Relaxed point defects in OsSi (P213)

Each is one defect in a periodic cell, named by the atoms that it adds and removes. Nearby atoms may have rearranged, and its site needn't be the most stable one. Unless it was free, the lattice is the bulk crystal's, which may come from another functional.

One Si vacancy (Os36Si35), relaxed in r2SCAN:
71
Lattice="0 9.5156 4.7578 9.5156 -4.7578 0 14.2734 -14.2734 -14.2734" pbc="T T T"
Os 14.811 -13.733 -13.733
Os 13.664 -11.291 -12.464
Si 18.549 -13.831 -11.524
Si 13.907 -9.112 -11.45
Os 20.777 -14.864 -11.302
Os 16.147 -10.17 -11.334
Os 17.219 -12.398 -10.167
Os 17.261 -7.769 -10.144
Os 12.489 -7.738 -10.098
Si 14.711 -11.518 -10.001
Si 19.471 -11.509 -9.91
Si 14.664 -6.673 -9.902
Si 12.283 -9.934 -9.117
Si 17.041 -9.916 -9.085
Si 21.864 -9.911 -9.115
Os 10.095 -8.924 -8.917
Os 14.874 -8.909 -8.946
Os 19.638 -8.929 -8.912
Os 18.409 -11.311 -7.759
Os 18.422 -6.535 -7.766
Os 13.669 -6.558 -7.694
Si 16.238 -7.538 -7.555
Si 11.486 -7.571 -7.524
Si 20.991 -7.54 -7.549
Si 13.858 -9.106 -6.751
Si 13.949 -4.288 -6.761
Si 9.11 -4.368 -6.73
Os 16.047 -10.11 -6.552
Os 11.283 -5.386 -6.526
Os 16.082 -5.353 -6.538
Os 17.259 -7.743 -5.37
Os 12.486 -2.992 -5.37
Os 12.485 -7.783 -5.332
Si 14.688 -6.74 -5.195
Si 9.922 -1.98 -5.17
Si 9.924 -6.737 -5.149
Si 7.559 -5.168 -4.358
Si 12.308 -5.172 -4.353
Si 17.084 -5.12 -4.357
Os 5.365 -4.181 -4.167
Os 14.884 -4.156 -4.165
Os 10.112 -4.166 -4.149
Os 13.705 -6.549 -2.996
Os 8.906 -1.781 -2.991
Os 13.675 -1.776 -3.014
Si 6.728 -2.773 -2.802
Si 11.486 -2.785 -2.797
Si 16.206 -2.78 -2.778
Si 13.849 -4.346 -1.976
Si 9.096 0.387 -1.957
Si 9.133 -4.354 -1.923
Os 11.335 -5.382 -1.791
Os 6.532 -0.579 -1.784
Os 11.276 -0.609 -1.772
Os 7.714 -2.953 -0.612
Os 12.498 -2.949 -0.61
Os 7.738 1.786 -0.602
Si 5.164 -1.972 -0.42
Si 5.16 2.818 -0.369
Si 9.976 -2.007 -0.32
Si 12.262 -0.49 0.449
Si 7.547 -0.418 0.41
Si 2.754 -0.313 0.469
Os 5.358 0.619 0.593
Os 10.103 0.595 0.623
Os 8.908 2.983 1.796
Si 11.513 1.967 1.935
Os 4.111 2.942 1.873
Si 6.737 1.936 1.989
Si 4.372 5.186 2.762
Os 6.524 4.141 2.979
